Relaxed structures: I4/mmm VNi3(101) on F-43m AlAs(110)

8 cells of VNi3(101) on 5 of AlAs(110), with [1-5-1] along [1-11]; the film is strained by +2.8% and +0.2% in the plane and −1.3% along its normal. The learned potential PET-MAD placed the film on the substrate, for up to three pairs of terminations. DFT then relaxed up to 6 Å on each side of the interface, with the rest of the substrate held and the rest of the film rigid, and the same atoms of each slab alone.

The interface (45 Al, 45 As, 96 Ni and 32 V atoms), relaxed in r2SCAN+rVV10:
218
Lattice="-8.0146 5.6672 0 -4.0073 -11.3344 0 0 0 43.2" pbc="T T F"
As -6.015 -7.254 7.15
As -10.022 -1.587 7.15
As -6.015 -1.587 7.15
As -2.008 -1.587 7.15
As -6.015 4.08 7.15
Al -8.018 -6.096 7.829
Al -4.011 -6.096 7.829
Al -8.018 -0.429 7.829
Al -4.011 -0.429 7.829
Al -8.018 5.238 7.829
Al -6.01 -8.486 9.272
Al -10.018 -2.819 9.272
Al -6.01 -2.819 9.272
Al -2.003 -2.819 9.272
Al -6.01 2.849 9.272
As -4.008 -9.909 9.385
As -8.015 -4.242 9.385
As -4.008 -4.242 9.385
As -8.015 1.426 9.385
As -4.008 1.426 9.385
As -6.01 -7.112 11.349
As -10.017 -1.445 11.349
As -6.01 -1.445 11.349
As -2.003 -1.445 11.349
As -6.01 4.222 11.349
Al -8.013 -5.682 11.388
Al -4.006 -5.682 11.388
Al -8.013 -0.015 11.388
Al -4.006 -0.015 11.388
Al -8.013 5.652 11.388
As -4.007 -9.918 13.371
Al -6.011 -8.501 13.371
As -8.015 -4.25 13.371
As -4.007 -4.25 13.371
Al -10.018 -2.834 13.371
Al -6.011 -2.834 13.371
Al -2.004 -2.834 13.371
As -8.015 1.417 13.371
As -4.007 1.417 13.371
Al -6.011 2.834 13.371
As -6.011 -7.084 15.375
Al -8.015 -5.667 15.375
Al -4.007 -5.667 15.375
As -10.018 -1.417 15.375
As -6.011 -1.417 15.375
As -2.004 -1.417 15.375
Al -8.015 0 15.375
Al -4.007 0 15.375
Al 0 0 15.375
As -6.011 4.25 15.375
As -4.007 -9.918 17.378
Al -6.011 -8.501 17.378
As -8.015 -4.25 17.378
As -4.007 -4.25 17.378
Al -10.018 -2.834 17.378
Al -6.011 -2.834 17.378
Al -2.004 -2.834 17.378
As -8.015 1.417 17.378
As -4.007 1.417 17.378
Al -6.011 2.834 17.378
Al -8.002 -5.786 19.313
As -6.034 -1.354 19.305
As -9.975 -1.328 19.259
Al -4.019 0 19.348
Al -4.012 -5.712 19.368
Al -11.981 -5.644 19.412
As -1.989 -1.355 19.395
Al -8.015 0.091 19.408
As -6.026 4.21 19.438
As -6.01 -7.172 19.465
Al -5.917 -3.038 21.011
Al -9.89 -2.873 21.066
As -7.95 -4.342 21.246
As -3.842 -4.261 21.304
As -3.942 -9.817 21.399
As -4.157 1.236 21.417
As -8.088 1.504 21.41
Al -6.136 -8.677 21.467
Al -1.972 -2.608 21.51
Al -6.033 2.837 21.507
As -9.298 -1.812 23.221
As -5.621 -2.269 23.291
Al -4.952 0.066 23.535
Al -4.129 -4.803 23.704
Al -7.736 -4.497 23.697
Al -11.192 -3.805 23.729
As -1.712 -1.198 23.747
Al -8.551 0.581 23.652
As -6.476 -8.023 23.849
As -6.099 3.867 23.84
Ni -7.285 -1.367 24.584
Ni -5.251 -10.047 24.743
Ni -2.627 -6.391 24.713
Ni -3.722 -2.177 24.656
Ni -6.088 -5.813 24.768
Ni -9.696 -5.241 24.797
Ni -4.61 2.063 24.78
Ni -8.187 2.745 24.777
V -7.802 5.062 25.427
V -4.619 -7.687 25.501
V -8.165 -6.982 25.48
V -2.206 -4.079 25.52
V -5.742 -3.473 25.457
V -9.259 -2.827 25.468
V -6.674 0.902 25.527
V -3.212 0.118 25.552
Ni -4.235 -5.366 26.232
Ni -7.772 -4.691 26.209
Ni -11.302 -3.987 26.21
Ni -5.321 -1.106 26.215
Ni -8.765 -0.377 26.239
Ni -6.755 -8.922 26.299
Ni -1.806 -1.836 26.265
Ni -6.271 3.139 26.285
Ni -7.366 -2.322 26.925
Ni -2.778 -7.295 26.999
Ni -6.287 -6.593 27.039
Ni -3.867 -3.022 26.974
Ni -1.323 0.491 27.043
Ni -4.817 1.206 27.042
Ni -8.327 1.913 27.038
Ni -9.844 -5.89 27.064
Ni -7.896 4.244 27.746
Ni -4.845 -8.517 27.764
Ni -8.37 -7.798 27.764
Ni -2.371 -4.96 27.767
Ni -5.884 -4.262 27.754
Ni -9.388 -3.567 27.759
Ni -3.397 -0.725 27.773
Ni -6.879 -0.012 27.769
V -5.456 -1.965 28.542
V -8.928 -1.257 28.55
V -4.418 -6.215 28.561
V -7.936 -5.514 28.559
V -11.44 -4.811 28.573
V -1.943 -2.676 28.565
V -2.92 1.575 28.575
V -6.438 2.291 28.575
Ni -2.975 -8.156 29.306
Ni -6.485 -7.455 29.313
Ni -10.001 -6.75 29.317
Ni -3.994 -3.9 29.296
Ni -7.496 -3.192 29.284
Ni -1.487 -0.371 29.315
Ni -4.993 0.34 29.319
Ni -8.497 1.047 29.312
Ni -5.043 -9.386 30.077
Ni -2.538 -5.844 30.077
Ni -6.044 -5.136 30.077
Ni -9.551 -4.428 30.077
Ni -3.54 -1.594 30.077
Ni -7.046 -0.886 30.077
Ni -4.542 2.656 30.077
Ni -8.048 3.365 30.077
Ni -4.594 -7.056 30.846
Ni -8.1 -6.348 30.846
Ni -11.607 -5.639 30.846
Ni -2.089 -3.514 30.846
Ni -5.596 -2.806 30.846
Ni -9.102 -2.097 30.846
Ni -3.091 0.736 30.846
Ni -6.597 1.445 30.846
V -6.654 -8.303 31.601
V -4.15 -4.761 31.601
V -7.656 -4.053 31.601
V -11.162 -3.344 31.601
V -1.645 -1.219 31.601
V -5.152 -0.511 31.601
V -8.658 0.198 31.601
V -6.153 3.74 31.601
Ni -5.211 -10.261 32.388
Ni -2.706 -6.719 32.388
Ni -6.213 -6.01 32.388
Ni -9.719 -5.302 32.388
Ni -3.708 -2.468 32.388
Ni -7.215 -1.76 32.388
Ni -4.71 1.782 32.388
Ni -8.216 2.491 32.388
Ni -4.761 -7.931 33.113
Ni -8.267 -7.223 33.113
Ni -2.256 -4.389 33.113
Ni -5.763 -3.681 33.113
Ni -9.269 -2.972 33.113
Ni -3.258 -0.139 33.113
Ni -6.765 0.57 33.113
Ni -7.766 4.82 33.113
Ni -6.817 -9.147 33.857
Ni -4.312 -5.605 33.857
Ni -7.818 -4.896 33.857
Ni -11.325 -4.188 33.857
Ni -1.808 -2.063 33.857
Ni -5.314 -1.354 33.857
Ni -8.82 -0.646 33.857
Ni -6.316 2.896 33.857
V -2.871 -7.574 34.736
V -6.378 -6.866 34.736
V -9.884 -6.157 34.736
V -3.873 -3.324 34.736
V -7.379 -2.615 34.736
V -1.368 0.218 34.736
V -4.875 0.927 34.736
V -8.381 1.635 34.736
Ni -4.922 -8.776 35.345
Ni -8.428 -8.068 35.345
Ni -2.417 -5.234 35.345
Ni -5.924 -4.526 35.345
Ni -9.43 -3.817 35.345
Ni -3.419 -0.984 35.345
Ni -6.925 -0.275 35.345
Ni -7.927 3.975 35.345
Ni -4.476 -6.446 36.098
Ni -7.983 -5.737 36.098
Ni -11.489 -5.029 36.098
Ni -1.972 -2.904 36.098
Ni -5.478 -2.195 36.098
Ni -8.985 -1.487 36.098
Ni -2.974 1.347 36.098
Ni -6.48 2.055 36.098

The strained slab of I4/mmm VNi3(101) alone (96 Ni and 32 V atoms), relaxed in r2SCAN+rVV10:
128
Lattice="-8.0146 5.6672 0 -4.0073 -11.3344 0 0 0 25.6" pbc="T T F"
Ni -5.174 -10.095 7.141
Ni -2.669 -6.552 7.142
Ni -6.175 -5.844 7.142
Ni -9.682 -5.136 7.142
Ni -3.671 -2.302 7.141
Ni -7.178 -1.594 7.142
Ni -4.673 1.949 7.142
Ni -8.179 2.657 7.142
V -4.716 -7.723 7.881
V -8.223 -7.014 7.881
V -2.212 -4.181 7.881
V -5.718 -3.472 7.881
V -9.224 -2.764 7.881
V -3.214 0.069 7.881
V -6.72 0.778 7.881
V -7.722 5.029 7.881
Ni -6.765 -8.912 8.529
Ni -4.26 -5.37 8.529
Ni -7.767 -4.661 8.529
Ni -11.273 -3.953 8.529
Ni -1.756 -1.827 8.529
Ni -5.262 -1.119 8.529
Ni -8.768 -0.411 8.529
Ni -6.264 3.131 8.529
Ni -2.816 -7.323 9.361
Ni -6.322 -6.614 9.361
Ni -9.829 -5.906 9.361
Ni -3.818 -3.072 9.361
Ni -7.324 -2.364 9.362
Ni -1.314 0.47 9.361
Ni -4.82 1.178 9.361
Ni -8.326 1.887 9.361
Ni -4.872 -8.542 10.113
Ni -8.378 -7.833 10.113
Ni -2.367 -5 10.113
Ni -5.873 -4.292 10.113
Ni -9.38 -3.583 10.113
Ni -3.369 -0.749 10.113
Ni -6.875 -0.041 10.113
Ni -7.877 4.209 10.113
V -4.426 -6.231 10.898
V -7.933 -5.522 10.898
V -11.439 -4.814 10.899
V -1.922 -2.689 10.899
V -5.428 -1.98 10.899
V -8.934 -1.272 10.899
V -2.923 1.562 10.898
V -6.43 2.27 10.899
Ni -2.98 -8.176 11.661
Ni -6.487 -7.468 11.661
Ni -9.993 -6.76 11.661
Ni -3.982 -3.926 11.661
Ni -7.488 -3.218 11.661
Ni -1.478 -0.384 11.661
Ni -4.984 0.324 11.661
Ni -8.49 1.033 11.661
Ni -5.037 -9.403 12.423
Ni -2.533 -5.862 12.423
Ni -6.039 -5.153 12.423
Ni -9.546 -4.445 12.423
Ni -3.535 -1.611 12.423
Ni -7.041 -0.903 12.423
Ni -4.537 2.639 12.423
Ni -8.043 3.348 12.423
Ni -4.589 -7.073 13.192
Ni -8.095 -6.365 13.192
Ni -11.602 -5.657 13.192
Ni -2.084 -3.531 13.192
Ni -5.591 -2.823 13.192
Ni -9.097 -2.115 13.192
Ni -3.086 0.719 13.192
Ni -6.592 1.428 13.192
V -6.649 -8.32 13.946
V -4.145 -4.778 13.946
V -7.651 -4.07 13.946
V -11.157 -3.361 13.946
V -1.64 -1.236 13.946
V -5.147 -0.528 13.946
V -8.653 0.181 13.946
V -6.148 3.723 13.946
Ni -5.206 -10.278 14.734
Ni -2.701 -6.736 14.734
Ni -6.208 -6.027 14.734
Ni -9.714 -5.319 14.734
Ni -3.703 -2.485 14.734
Ni -7.21 -1.777 14.734
Ni -4.705 1.765 14.734
Ni -8.211 2.474 14.734
Ni -4.756 -7.948 15.458
Ni -8.262 -7.24 15.458
Ni -2.251 -4.406 15.458
Ni -5.758 -3.698 15.458
Ni -9.264 -2.989 15.458
Ni -3.253 -0.156 15.458
Ni -6.76 0.553 15.458
Ni -7.761 4.803 15.458
Ni -6.812 -9.164 16.203
Ni -4.307 -5.622 16.203
Ni -7.813 -4.913 16.203
Ni -11.32 -4.205 16.203
Ni -1.802 -2.08 16.203
Ni -5.309 -1.371 16.203
Ni -8.815 -0.663 16.203
Ni -6.311 2.879 16.203
V -2.866 -7.591 17.081
V -6.372 -6.883 17.081
V -9.879 -6.174 17.081
V -3.868 -3.341 17.081
V -7.374 -2.632 17.081
V -1.363 0.201 17.081
V -4.87 0.91 17.081
V -8.376 1.618 17.081
Ni -4.917 -8.793 17.69
Ni -8.423 -8.085 17.69
Ni -2.412 -5.251 17.69
Ni -5.918 -4.543 17.69
Ni -9.425 -3.835 17.69
Ni -3.414 -1.001 17.69
Ni -6.92 -0.293 17.69
Ni -7.922 3.958 17.69
Ni -4.471 -6.463 18.444
Ni -7.978 -5.754 18.444
Ni -11.484 -5.046 18.444
Ni -1.967 -2.921 18.444
Ni -5.473 -2.212 18.444
Ni -8.98 -1.504 18.444
Ni -2.969 1.33 18.444
Ni -6.475 2.038 18.444

The interface (45 Al, 45 As, 96 Ni and 32 V atoms), relaxed in r2SCAN+rVV10:
218
Lattice="-8.0146 5.6672 0 -4.0073 -11.3344 0 0 0 43.2" pbc="T T F"
As -6.015 -7.254 7.255
As -10.022 -1.587 7.255
As -6.015 -1.587 7.255
As -2.008 -1.587 7.255
As -6.015 4.08 7.255
Al -8.018 -6.096 7.934
Al -4.011 -6.096 7.934
Al -8.018 -0.429 7.934
Al -4.011 -0.429 7.934
Al -8.018 5.238 7.934
Al -6.01 -8.486 9.377
Al -10.018 -2.819 9.377
Al -6.01 -2.819 9.377
Al -2.003 -2.819 9.377
Al -6.01 2.849 9.377
As -4.008 -9.909 9.49
As -8.015 -4.242 9.49
As -4.008 -4.242 9.49
As -8.015 1.426 9.49
As -4.008 1.426 9.49
As -6.01 -7.112 11.453
Al -8.013 -5.682 11.493
Al -4.006 -5.682 11.493
As -10.017 -1.445 11.453
As -6.01 -1.445 11.453
As -2.003 -1.445 11.453
Al -8.013 -0.015 11.493
Al -4.006 -0.015 11.493
As -6.01 4.222 11.453
Al -8.013 5.652 11.493
As -4.007 -9.918 13.476
Al -6.011 -8.501 13.476
As -8.015 -4.25 13.476
As -4.007 -4.25 13.476
Al -10.018 -2.834 13.476
Al -6.011 -2.834 13.476
Al -2.004 -2.834 13.476
As -8.015 1.417 13.476
As -4.007 1.417 13.476
Al -6.011 2.834 13.476
As -6.011 -7.084 15.48
Al -8.015 -5.667 15.48
Al -4.007 -5.667 15.48
As -10.018 -1.417 15.48
As -6.011 -1.417 15.48
As -2.004 -1.417 15.48
Al -8.015 0 15.48
Al -4.007 0 15.48
Al 0 0 15.48
As -6.011 4.25 15.48
As -4.007 -9.918 17.483
Al -6.011 -8.501 17.483
As -8.015 -4.25 17.483
As -4.007 -4.25 17.483
Al -10.018 -2.834 17.483
Al -6.011 -2.834 17.483
Al -2.004 -2.834 17.483
As -8.015 1.417 17.483
As -4.007 1.417 17.483
Al -6.011 2.834 17.483
As -5.943 -7.038 19.386
Al -7.991 -5.771 19.415
As -10.056 -1.331 19.413
Al -7.982 5.54 19.391
As -2.035 -1.4 19.494
As -6.021 -1.328 19.526
Al -8.047 0.032 19.488
Al -3.999 0.07 19.545
As -5.997 4.159 19.529
Al -4.021 -5.55 19.551
Al -9.93 -3.08 21.055
Al -5.859 -8.634 21.166
As -7.847 -4.298 21.293
As -3.919 -10.086 21.355
As -4.091 -4.03 21.532
Al -6.095 2.694 21.522
Al -2.027 -2.714 21.564
As -8.18 1.349 21.557
As -3.964 1.467 21.638
Al -6.08 -2.571 21.66
As -5.082 -7.333 23.118
As -9.416 -2.175 23.241
Al -4.46 -5.032 23.747
Al -7.943 -4.582 23.725
Al -8.944 0.143 23.665
Al -3.553 -9.627 23.759
Al -7.072 -8.828 23.82
As -1.985 -1.571 23.843
As -5.588 -0.966 23.765
As -6.407 3.429 23.88
Ni -3.141 -7.092 24.547
Ni -7.458 -2.215 24.459
Ni -5.133 1.33 24.5
Ni -6.619 -6.427 24.612
Ni -9.984 -5.752 24.647
Ni -4.066 -2.822 24.599
Ni -1.6 0.612 24.635
Ni -8.531 2.196 24.64
Ni -5.146 -8.452 25.332
Ni -2.609 -4.812 25.348
Ni -9.645 -3.449 25.267
Ni -3.673 -0.545 25.303
Ni -7.165 0.103 25.343
Ni -8.083 4.452 25.3
Ni -8.607 -7.722 25.371
Ni -6.095 -4.137 25.352
V -9.204 -1.128 26.102
V -3.667 -10.357 26.195
V -4.716 -6.086 26.177
V -8.174 -5.39 26.183
V -2.201 -2.568 26.166
V -5.687 -1.863 26.169
V -3.201 1.671 26.219
V -6.661 2.363 26.179
Ni -3.228 -8.02 26.889
Ni -6.748 -7.328 26.925
Ni -10.24 -6.625 26.949
Ni -4.235 -3.768 26.911
Ni -7.744 -3.048 26.869
Ni -1.738 -0.245 26.933
Ni -5.245 0.483 26.909
Ni -8.742 1.178 26.898
Ni -5.284 -9.228 27.648
Ni -9.793 -4.256 27.641
Ni -8.291 3.518 27.635
Ni -2.782 -5.694 27.657
Ni -6.301 -4.971 27.681
Ni -3.785 -1.432 27.661
Ni -7.296 -0.734 27.663
Ni -4.793 2.808 27.692
Ni -4.839 -6.911 28.426
Ni -8.347 -6.21 28.442
Ni -11.854 -5.504 28.437
Ni -2.334 -3.377 28.428
Ni -5.848 -2.666 28.433
Ni -9.348 -1.942 28.399
Ni -3.339 0.871 28.448
Ni -6.85 1.58 28.436
V -3.387 -8.857 29.197
V -6.895 -8.156 29.212
V -4.394 -4.614 29.203
V -7.908 -3.897 29.195
V -1.887 -1.083 29.209
V -5.406 -0.367 29.206
V -8.906 0.341 29.2
V -6.409 3.881 29.216
Ni -5.455 -10.104 29.975
Ni -2.951 -6.562 29.975
Ni -6.457 -5.854 29.975
Ni -9.964 -5.145 29.975
Ni -3.953 -2.312 29.975
Ni -7.459 -1.603 29.975
Ni -4.955 1.939 29.975
Ni -8.461 2.647 29.975
Ni -5.006 -7.773 30.743
Ni -8.512 -7.065 30.743
Ni -2.501 -4.231 30.743
Ni -6.008 -3.523 30.743
Ni -9.514 -2.814 30.743
Ni -3.503 0.019 30.743
Ni -7.009 0.728 30.743
Ni -8.011 4.978 30.743
Ni -3.558 -9.714 31.496
Ni -7.064 -9.005 31.496
Ni -4.56 -5.463 31.496
Ni -8.066 -4.755 31.496
Ni -2.055 -1.921 31.496
Ni -5.562 -1.213 31.496
Ni -9.068 -0.504 31.496
Ni -6.564 3.038 31.496
V -3.115 -7.42 32.25
V -6.621 -6.711 32.25
V -10.127 -6.003 32.25
V -4.116 -3.169 32.25
V -7.623 -2.461 32.25
V -1.612 0.373 32.25
V -5.118 1.081 32.25
V -8.624 1.789 32.25
Ni -5.172 -8.648 33.04
Ni -8.679 -7.94 33.04
Ni -2.668 -5.106 33.04
Ni -6.174 -4.398 33.04
Ni -9.681 -3.69 33.04
Ni -3.67 -0.856 33.04
Ni -7.176 -0.148 33.04
Ni -8.178 4.103 33.04
Ni -4.724 -6.312 33.792
Ni -8.23 -5.604 33.792
Ni -11.737 -4.896 33.792
Ni -2.219 -2.771 33.792
Ni -5.726 -2.062 33.792
Ni -9.232 -1.354 33.792
Ni -3.221 1.48 33.792
Ni -6.728 2.188 33.792
Ni -3.276 -8.269 34.611
Ni -6.783 -7.56 34.611
Ni -10.289 -6.852 34.611
Ni -4.278 -4.018 34.611
Ni -7.785 -3.31 34.611
Ni -1.774 -0.476 34.611
Ni -5.28 0.232 34.611
Ni -8.787 0.941 34.611
V -5.331 -9.473 35.277
V -2.827 -5.931 35.277
V -6.333 -5.222 35.277
V -9.839 -4.514 35.277
V -3.829 -1.68 35.277
V -7.335 -0.972 35.277
V -4.83 2.57 35.277
V -8.337 3.278 35.277
Ni -4.868 -7.078 36.007
Ni -8.374 -6.369 36.007
Ni -11.88 -5.661 36.007
Ni -2.363 -3.536 36.007
Ni -5.869 -2.827 36.007
Ni -9.376 -2.119 36.007
Ni -3.365 0.715 36.007
Ni -6.871 1.423 36.007

The strained slab of I4/mmm VNi3(101) alone (96 Ni and 32 V atoms), relaxed in r2SCAN+rVV10:
128
Lattice="-8.0146 5.6672 0 -4.0073 -11.3344 0 0 0 25.6" pbc="T T F"
Ni -3.08 -7.217 7.114
Ni -6.586 -6.509 7.114
Ni -10.092 -5.8 7.114
Ni -4.081 -2.967 7.114
Ni -7.588 -2.258 7.114
Ni -1.577 0.575 7.114
Ni -5.083 1.283 7.114
Ni -8.59 1.992 7.114
Ni -5.144 -8.443 7.87
Ni -8.65 -7.735 7.87
Ni -2.639 -4.901 7.87
Ni -6.146 -4.193 7.87
Ni -9.652 -3.484 7.87
Ni -3.641 -0.651 7.87
Ni -7.148 0.058 7.87
Ni -8.149 4.308 7.87
V -3.685 -10.336 8.479
V -4.687 -6.086 8.48
V -8.193 -5.378 8.48
V -2.182 -2.544 8.48
V -5.689 -1.836 8.479
V -9.195 -1.127 8.479
V -3.184 1.706 8.48
V -6.691 2.415 8.479
Ni -3.24 -8.043 9.369
Ni -6.747 -7.334 9.369
Ni -10.253 -6.626 9.369
Ni -4.242 -3.792 9.369
Ni -7.748 -3.084 9.369
Ni -1.738 -0.25 9.369
Ni -5.244 0.458 9.369
Ni -8.75 1.167 9.369
Ni -5.293 -9.239 10.125
Ni -2.788 -5.697 10.125
Ni -6.295 -4.988 10.125
Ni -9.801 -4.28 10.125
Ni -3.79 -1.446 10.125
Ni -7.296 -0.738 10.125
Ni -4.792 2.804 10.125
Ni -8.298 3.513 10.125
Ni -4.844 -6.908 10.857
Ni -8.35 -6.2 10.857
Ni -11.856 -5.491 10.857
Ni -2.339 -3.366 10.857
Ni -5.846 -2.658 10.857
Ni -9.352 -1.949 10.857
Ni -3.341 0.884 10.857
Ni -6.847 1.593 10.857
V -3.398 -8.864 11.622
V -6.905 -8.156 11.622
V -4.4 -4.614 11.622
V -7.907 -3.906 11.622
V -1.896 -1.072 11.622
V -5.402 -0.364 11.622
V -8.909 0.345 11.622
V -6.404 3.887 11.622
Ni -5.459 -10.104 12.414
Ni -2.954 -6.562 12.414
Ni -6.46 -5.854 12.414
Ni -9.967 -5.146 12.414
Ni -3.956 -2.312 12.414
Ni -7.462 -1.604 12.414
Ni -4.958 1.938 12.414
Ni -8.464 2.647 12.414
Ni -5.009 -7.774 13.182
Ni -8.515 -7.065 13.182
Ni -2.504 -4.232 13.182
Ni -6.011 -3.523 13.182
Ni -9.517 -2.815 13.182
Ni -3.506 0.019 13.182
Ni -7.013 0.727 13.182
Ni -8.014 4.978 13.182
Ni -3.561 -9.714 13.936
Ni -7.068 -9.006 13.936
Ni -4.563 -5.464 13.936
Ni -8.07 -4.755 13.936
Ni -2.059 -1.922 13.936
Ni -5.565 -1.213 13.936
Ni -9.071 -0.505 13.936
Ni -6.567 3.037 13.936
V -3.118 -7.42 14.689
V -6.624 -6.712 14.689
V -10.13 -6.003 14.689
V -4.12 -3.17 14.689
V -7.626 -2.461 14.689
V -1.615 0.372 14.689
V -5.121 1.081 14.689
V -8.628 1.789 14.689
Ni -5.176 -8.649 15.48
Ni -8.682 -7.94 15.48
Ni -2.671 -5.107 15.48
Ni -6.178 -4.398 15.48
Ni -9.684 -3.69 15.48
Ni -3.673 -0.856 15.48
Ni -7.179 -0.148 15.48
Ni -8.181 4.102 15.48
Ni -4.727 -6.313 16.231
Ni -8.234 -5.605 16.231
Ni -11.74 -4.896 16.231
Ni -2.223 -2.771 16.231
Ni -5.729 -2.063 16.231
Ni -9.235 -1.354 16.231
Ni -3.225 1.479 16.231
Ni -6.731 2.188 16.231
Ni -3.28 -8.269 17.05
Ni -6.786 -7.561 17.05
Ni -10.293 -6.852 17.05
Ni -4.282 -4.019 17.05
Ni -7.788 -3.31 17.05
Ni -1.777 -0.477 17.05
Ni -5.283 0.232 17.05
Ni -8.79 0.94 17.05
V -5.335 -9.473 17.716
V -2.83 -5.931 17.716
V -6.336 -5.223 17.716
V -9.843 -4.514 17.716
V -3.832 -1.681 17.716
V -7.338 -0.972 17.716
V -4.834 2.57 17.716
V -8.34 3.278 17.716
Ni -4.871 -7.078 18.446
Ni -8.377 -6.37 18.446
Ni -11.883 -5.661 18.446
Ni -2.366 -3.536 18.446
Ni -5.873 -2.828 18.446
Ni -9.379 -2.119 18.446
Ni -3.368 0.714 18.446
Ni -6.874 1.423 18.446
